Relaxed structures from a DFT study of an O vacancy near the interface of amorphous Al2O3 on amorphous InGaZn4O7

They can include metastable forms and reference structures, such as a clean host or a free molecule. Learned potentials proposed many of the starting structures, and made any amorphous part.

A periodic cell (Al104Ga22In22O309Zn88, charge +1, net moment 1 μB), relaxed in HSE06:
545
Lattice="11 11 0 -11 11 0 0 0 25.5228" pbc="T T T"
Zn 3.573 4.375 0.04
Al -7.385 12.341 0.032
Al 3.623 12.353 0.003
Zn 3.564 15.402 0.029
Zn 0.549 1.34 0.199
O -2.446 7.77 0.163
Zn 0.553 12.341 0.151
O -5.481 14.89 0.177
O 5.513 14.896 0.163
O -2.449 18.755 0.179
Al -0.321 4.589 0.319
Zn 2.281 6.941 0.29
Al -0.309 15.588 0.33
Zn -0.486 7.907 0.397
Zn -5.929 8.643 0.355
Zn 5.096 8.625 0.366
Zn 2.233 17.986 0.372
Zn -0.489 18.901 0.404
Ga -4.363 11.509 0.495
Ga 6.642 11.495 0.494
In -3.439 5.834 0.648
O -4.002 9.74 0.565
O 6.997 9.725 0.578
O 3.203 8.829 0.746
In -3.434 16.821 0.659
O -7.812 8.848 0.774
O 2.996 5.614 1.41
O -5.009 7.211 1.407
O 6.007 7.184 1.433
Zn -2.403 13.326 1.396
Zn 8.615 13.289 1.42
O 2.99 16.612 1.426
O -7.035 12.856 1.687
O 3.96 12.871 1.665
O -0.578 1.55 1.839
O -0.581 12.57 1.799
O -3.248 3.962 2.06
O -0.159 4.488 2.105
O 0.839 7.618 2.074
In 7.735 8.447 2.114
In -3.284 8.456 2.098
O -4.133 12.378 2.097
O 6.853 12.351 2.108
O -3.253 15.009 2.065
O -0.139 15.481 2.117
O 0.862 18.602 2.086
In -5.311 14.201 2.284
In 5.706 14.191 2.256
Zn 4.448 6.51 2.384
Zn 4.456 17.521 2.375
Zn 1.342 5.718 2.518
O -2.391 6.58 2.523
Zn -8.656 8.918 2.617
Zn 2.35 8.89 2.556
Zn 1.36 16.703 2.571
O -2.311 17.607 2.575
Zn -0.343 10.9 2.726
Zn 10.714 10.896 2.831
O -1.49 9.356 2.943
O -9.329 10.702 3.045
O 1.66 10.698 2.978
Ga -7.958 11.979 3.047
Ga 3.051 11.973 2.998
O -1.497 20.37 2.976
Zn 0.324 2.811 3.142
Zn 0.322 13.79 3.146
O 4.863 15.865 3.313
O 4.808 4.866 3.36
Zn -0.526 7.692 3.497
Zn -0.533 18.688 3.508
In -2.091 4.83 3.618
O -7.214 7.918 3.61
O 3.768 7.923 3.596
O -4.057 9.598 3.635
In -2.055 15.827 3.631
O 2.169 2.484 3.742
O 6.916 9.525 3.661
O 4.368 11.002 3.819
Zn -4.694 11.645 3.84
Zn 6.297 11.593 3.826
O 2.17 13.437 3.784
O -6.608 11.037 3.852
O 1.903 5.528 4.401
Zn -5.743 8.965 4.432
Zn 5.218 8.957 4.447
O -5.413 13.533 4.366
O 5.468 13.501 4.378
O 1.949 16.457 4.452
Ga -2.373 10.018 4.58
Ga 8.615 9.969 4.623
In 3.428 14.855 4.634
O -0.818 3.409 4.686
In 3.318 3.909 4.721
O -0.794 14.399 4.684
Zn -5.268 5.721 4.84
O 0.917 8.449 4.835
O 10.242 11.144 4.81
O -0.725 11.163 4.751
Zn -5.234 16.731 4.803
O 0.914 19.398 4.825
O -1.094 6.35 4.975
Zn 1.093 10.405 4.979
Zn 2.581 7.33 5.054
O -1.055 17.304 5.052
Zn 2.594 18.326 5.059
O -3.447 4.992 5.271
Zn -10.001 10.357 5.287
O -3.435 16.002 5.27
O -3.324 11.432 5.369
O 7.609 11.368 5.356
O -4.666 7.375 5.533
O 6.331 7.353 5.622
In 0.361 4.86 5.717
Zn -6.747 11.512 5.732
Zn 4.253 11.578 5.675
In 0.377 15.824 5.744
O -2.126 8.673 5.823
O -2.093 19.61 5.844
Ga -2.9 6.855 5.895
Zn 9.421 12.56 5.876
Ga -2.882 17.835 5.939
Zn -1.584 12.505 5.956
In -4.498 14.184 6.138
O 4.637 15.615 6.105
O -6.325 15.666 6.106
O -5.954 9.748 6.2
O 4.935 9.751 6.211
O 2.382 11.216 6.175
O -8.594 11.315 6.241
In 6.419 14.22 6.16
O 1.908 3.663 6.514
In -0.291 8.026 6.514
In -0.23 18.938 6.556
O 1.779 14.557 6.683
O 3.284 7.652 6.815
O 3.225 18.736 6.833
Zn -4.383 10.778 6.902
Zn 6.557 10.751 6.899
O -5.586 12.465 7.034
Zn 1.488 12.637 7.045
Zn 1.588 1.813 7.123
O 5.347 12.447 7.064
O 8.119 13.37 7.09
Zn -5.684 8.127 7.228
O -2.79 13.487 7.166
O 0.484 6.234 7.324
Zn 5.341 8.094 7.258
Zn 2.969 9.611 7.297
Zn -8.199 9.62 7.42
O 0.536 17.167 7.421
O 0.742 20.524 7.39
O -0.278 1.556 7.585
O -0.313 12.341 7.615
O -2.344 6.862 7.708
O 0.927 9.154 7.73
O -2.372 17.819 7.771
Ga 4.646 5.044 7.924
Zn 4.726 16.11 7.999
Zn 2.008 7.192 8.174
O -4.825 15.043 8.207
O 6.329 15.056 8.198
Zn 2.341 17.764 8.217
Zn -1.458 2.794 8.425
O 6.657 9.466 8.37
O -4.259 9.626 8.44
Zn 2.275 4.08 8.48
O -5.394 6.757 8.529
Ga 1.978 14.807 8.537
O 5.405 6.598 8.573
Zn 0.133 10.692 8.63
Zn 4.203 12.131 8.62
Zn -6.755 12.189 8.583
Zn -1.253 13.788 8.589
Zn 0.042 21.862 8.577
Zn -3.58 5.592 8.819
Zn -4.001 13.338 8.79
Zn 6.902 13.313 8.778
O 3.849 10.236 8.949
O -7.158 10.304 8.927
O 2.53 13.078 8.899
O -8.386 13.192 8.864
Zn -3.696 16.587 8.903
Zn -0.787 16.688 8.942
Zn -0.586 5.733 9.003
In -2.706 8.466 9.096
O 3.122 16.099 9.104
In 8.285 8.463 9.152
O -1.997 4.407 9.315
O 0.379 14.984 9.396
O -2.23 15.404 9.361
O -1.493 10.061 9.622
O 9.473 10.108 9.58
O 0.994 4.713 9.658
O 2.306 18.74 9.818
O 2.541 7.48 9.934
O -5.301 12.405 9.944
O 5.669 12.36 9.95
O 8.505 13.011 10.048
Zn 5.647 10.136 10.082
Zn -5.312 10.218 10.089
O -2.436 12.993 10.08
O -9.848 10.962 10.198
O -0.504 7.194 10.289
O 1.197 10.881 10.262
O -0.596 18.108 10.251
O -3.432 7.014 10.391
Zn -5.453 7.237 10.394
O -3.555 18.027 10.404
Zn 5.386 7.117 10.469
In 2.838 9.508 10.7
In -8.164 9.594 10.673
Ga 8.525 11.317 10.73
Ga -2.417 11.296 10.761
In -8.844 12.702 10.883
In 2.158 12.615 10.996
Ga 1.062 18.236 11.036
Ga -2.526 3.647 11.105
Ga 1.162 7.112 11.072
Ga -2.564 14.626 11.129
O -6.249 8.807 11.224
O 4.748 8.757 11.27
Zn -0.244 9.796 11.315
O -3.808 10.331 11.342
O 7.188 10.256 11.267
O 6.654 14.87 11.344
Zn 3.47 16.079 11.259
Zn -0.236 20.913 11.296
Ga -5.59 13.46 11.411
Ga 5.423 13.465 11.395
O -4.374 14.867 11.405
Zn 0.397 15.369 11.381
Zn 0.447 4.392 11.465
O -7.293 14.159 11.462
O 3.713 14.151 11.462
Zn -1.979 6.954 11.715
Zn -2.062 17.919 11.72
O -1.39 4.931 11.847
O 3.509 11.247 11.805
O -7.544 11.307 11.789
O -1.409 15.909 11.849
O -6.037 6.114 11.948
O 1.236 8.722 11.998
O 1.693 16.752 12.024
O 1.179 19.799 11.998
O 0.69 2.589 12.081
Zn 3.453 4.935 12.1
O 4.97 6.093 12.128
O -1.175 11.322 12.096
O 9.734 11.33 12.098
O 0.712 13.608 12.11
O 1.672 5.772 12.283
O -1.573 8.641 12.65
O -1.602 19.621 12.609
Zn -4.493 5.287 12.774
O -2.476 2.63 12.902
O -2.493 13.575 12.905
Zn -4.46 16.253 12.856
Ga -0.802 1.841 13.013
Zn -6.253 7.836 12.974
Zn -3.236 9.579 13.029
Zn 7.755 9.58 13.006
Ga -0.788 12.842 13.038
Zn 4.751 7.855 13.059
O 5.654 12.618 13.125
O -5.388 12.624 13.159
Al -6.929 11.528 13.395
Al 4.12 11.531 13.404
O -2.983 6.238 13.632
O -2.961 17.236 13.643
Zn 0.072 8.616 13.675
Zn 0.021 19.595 13.658
Zn -1.305 5.307 13.808
Zn -1.284 16.295 13.799
O 3.015 18.543 13.869
O 3.019 7.548 13.955
Al 2.017 17.08 14.046
Al 1.965 6.117 14.14
O -4.643 8.342 14.098
O 6.382 8.35 14.116
Ga -3.844 13.369 14.134
Ga 7.146 13.41 14.113
Zn 1.531 13.739 14.147
Zn 4.317 14.247 14.089
Zn 1.52 2.734 14.155
O 2.838 4.471 14.196
O -7.877 12.659 14.25
O 3.158 12.682 14.206
Zn -6.629 14.137 14.236
O 2.753 15.447 14.224
O 0.249 17.709 14.235
O 0.208 6.764 14.31
O -6.773 10.002 14.333
O 6.205 15.051 14.331
O 0.134 1.277 14.417
O -0.261 3.886 14.42
O 4.252 10.005 14.359
O 0.165 12.267 14.428
O -0.338 14.818 14.417
O -4.768 15.018 14.398
O -3.771 10.659 14.612
O 7.246 10.661 14.596
O 1.269 9.677 14.833
O 1.245 20.657 14.794
Al -8.145 8.932 14.934
Al -3.427 7.324 14.986
Al 2.874 8.956 14.983
Al -3.405 18.329 14.99
Al -5.206 9.779 15.247
Al 5.824 9.787 15.261
Al -10.623 11.018 15.539
Al 0.375 11.025 15.568
O -3.176 12.884 15.803
O 7.823 12.897 15.773
O -1.986 7.849 15.892
O -1.939 18.845 15.854
O 1.799 5.965 16.011
O -1.272 10.434 15.975
O 9.734 10.435 15.968
Al -2.866 11.173 16.007
Al 8.148 11.191 15.988
O 4.355 16.686 16.015
O 1.834 17.012 15.991
Al -0.165 3.85 16.146
O 4.364 5.687 16.05
Al 0.18 6.743 16.104
Al -0.185 14.828 16.135
Al 2.982 15.437 16.149
Al -5.066 15.793 16.088
Al 5.91 15.778 16.05
Al 0.208 17.742 16.057
Al 3.002 4.441 16.189
O -4.195 6.381 16.231
O -6.4 14.235 16.221
O 4.602 14.236 16.154
O -4.19 17.399 16.232
O 1.561 3.261 16.271
O 1.534 14.261 16.275
O -0.887 5.459 16.646
O -7.82 8.43 16.578
O 3.186 8.421 16.62
O -5.653 11.178 16.562
O 5.362 11.178 16.558
O -0.862 16.46 16.626
O -4.665 8.901 16.694
O 6.375 8.912 16.706
O -3.587 4.169 16.968
Al -1.267 8.984 16.99
O -10.049 11.549 17.028
O -3.575 15.182 17.002
Al -1.25 19.982 16.977
O 0.342 8.222 17.089
O 0.923 11.56 17.066
Al 4.867 12.79 17.127
O 0.353 19.221 17.06
O -1.11 2.918 17.235
Al -6.13 12.773 17.175
O -1.125 13.931 17.252
Al 3.541 6.502 17.448
Al 3.51 17.488 17.41
Al 1.645 2.001 17.538
Al 1.645 13.01 17.544
Al -3.002 13.563 17.532
Al 7.994 13.56 17.516
Al -2.45 5.378 17.559
Al -2.402 16.366 17.578
O -3.257 10.974 17.742
O 7.756 11.005 17.729
Al -4.586 7.457 17.79
Al 6.444 7.467 17.804
Al 1.938 19.667 17.827
Al 1.929 8.661 17.858
O 3.309 12.534 17.948
O 3.077 15.731 17.937
O 3.092 4.744 17.966
Al -4.917 10.234 17.977
Al 6.102 10.251 17.982
O -7.697 12.534 17.973
O -4.795 13.351 18.235
O 6.193 13.352 18.212
O -5.982 6.564 18.438
O 5.044 6.579 18.464
O -3.23 6.602 18.578
O 2.423 7.197 18.637
O -3.199 17.599 18.573
O 2.421 18.207 18.622
O -1.498 9.437 18.69
O -1.502 20.434 18.677
O -8.783 10.042 18.848
O 1.11 2.947 18.926
O 2.224 10.049 18.853
O 1.113 13.945 18.937
Al -0.785 3.087 19.097
O -1.841 4.574 19.11
O -5.018 8.819 19.079
O 6.011 8.83 19.087
O -2.175 12.889 19.065
O 8.823 12.899 19.058
Al -0.778 14.077 19.108
O -1.818 15.574 19.131
Al -2.051 11.134 19.244
Al 8.954 11.142 19.237
O -5.901 11.14 19.321
O 5.103 11.137 19.323
Al -7.664 11.334 19.269
Al 3.343 11.348 19.261
Al 2.522 4.186 19.51
Al 2.52 15.194 19.495
Al -5.241 14.108 19.743
Al 5.749 14.104 19.725
O -4.548 4.698 20.061
O 1.143 5.294 20.076
Al -5.808 5.936 20.077
Al 5.199 5.937 20.1
Al -0.981 8.506 20.077
O -7.039 14.113 20.122
O 3.953 14.111 20.107
O -4.538 15.702 20.074
O 1.14 16.3 20.069
Al -0.991 19.51 20.076
Al -2.824 5.633 20.157
O 0.745 8.417 20.157
Al -2.813 16.631 20.168
O 0.734 19.413 20.16
Al 2.034 6.957 20.342
O -0.316 11.256 20.274
O 10.681 11.253 20.268
Al 2.029 17.965 20.331
Al -9.816 10.145 20.432
Al 1.188 10.156 20.43
O -1.663 7.001 20.47
O -1.666 18.005 20.479
O 3.578 5.579 20.65
Al -5.953 8.641 20.57
Al 5.06 8.646 20.57
O -3.234 10.815 20.562
O 7.771 10.824 20.558
O 3.572 16.58 20.634
O -8.548 11.417 20.8
O 2.459 11.428 20.797
O -0.462 3.029 20.937
Al -4.886 11.345 20.859
Al 6.118 11.349 20.858
O -0.46 14.03 20.946
O -7.682 8.335 20.976
O 3.331 8.33 20.975
O 5.911 13.07 21.148
O -5.143 7.158 21.19
O 5.865 7.163 21.203
O -5.082 13.067 21.16
Al 0.569 4.362 21.424
Al 0.572 15.368 21.42
Al -0.25 1.431 21.668
O -1.471 9.193 21.652
O -5.701 9.991 21.654
O 5.309 9.992 21.656
Al -0.25 12.431 21.673
O -1.478 20.193 21.655
Al 4.265 13.634 21.846
Al -6.727 13.629 21.857
O 2.185 3.77 22.047
O -2.635 5.558 22.026
O 2.188 14.767 22.037
O -2.624 16.553 22.035
O 1.839 6.639 22.138
O 1.838 17.642 22.135
Al -1.977 7.303 22.191
Al -2.587 10.493 22.229
Al 8.414 10.497 22.23
Al -1.969 18.299 22.2
O -10.052 10.081 22.368
O 0.956 10.082 22.365
Al 3.284 5.334 22.514
O -1.762 12.136 22.527
O 9.243 12.135 22.532
Al 3.285 16.338 22.502
Al -8.65 11.323 22.587
Al 2.355 11.328 22.584
Al -8.019 8.067 22.744
Al 2.986 8.07 22.738
O -7.037 12.148 22.775
O 3.965 12.155 22.78
O -6.284 15.079 22.83
O 4.715 15.083 22.817
O 1.071 1.624 22.929
O 1.07 12.622 22.938
O -0.221 4.82 22.958
O -3.37 7.945 23.003
O 7.637 7.929 23.02
O -4.159 11.321 22.993
O 6.845 11.326 22.993
O -0.211 15.816 22.961
Al -5.024 7.22 23.078
Al 5.978 7.217 23.089
O -6.785 6.826 23.158
O 4.213 6.827 23.17
Al -2.054 4.592 23.338
O -0.569 7.497 23.273
Al -2.04 15.585 23.345
O -0.56 18.495 23.279
Al -0.383 9.315 23.363
Al -5.932 10.566 23.378
Al 5.075 10.566 23.378
O -3.443 14.385 23.403
O 7.555 14.382 23.401
Al -0.385 20.312 23.369
O -7.742 9.847 23.481
O 3.266 9.848 23.475
Al -3.104 12.664 23.541
Al 7.903 12.664 23.549
Al 0.81 6.357 23.638
Al 0.828 17.36 23.65
Al 1.643 3.264 23.769
Al 1.644 14.279 23.761
O 8.963 9.949 23.898
O -2.033 9.953 23.893
Al -4.956 15.218 24.01
Al 6.04 15.22 23.999
O 2.279 5.097 24.091
O -5.248 8.87 24.082
O 5.759 8.868 24.087
O 2.279 16.096 24.08
O -4.462 5.881 24.208
O 1.927 7.881 24.195
O -4.467 16.879 24.222
O 1.942 18.869 24.215
Al -3.305 8.9 24.546
Al 7.7 8.889 24.553
O -7.99 13.732 24.76
O 3.011 13.747 24.752
Al -8.886 9.572 24.995
Al 2.119 9.574 24.983
O 0.387 3.164 25.093
O -1.932 4.751 25.117
O 0.299 9.549 25.075
O -5.956 11.41 25.075
O 5.052 11.41 25.073
O 0.394 14.172 25.088
O -1.925 15.74 25.128
O 0.295 20.535 25.079
O -2.991 12.481 25.264
O 8.01 12.475 25.274
O 0.349 6.153 25.411
O 0.347 17.153 25.417
O -8.834 11.322 25.49
O 2.18 11.323 25.485
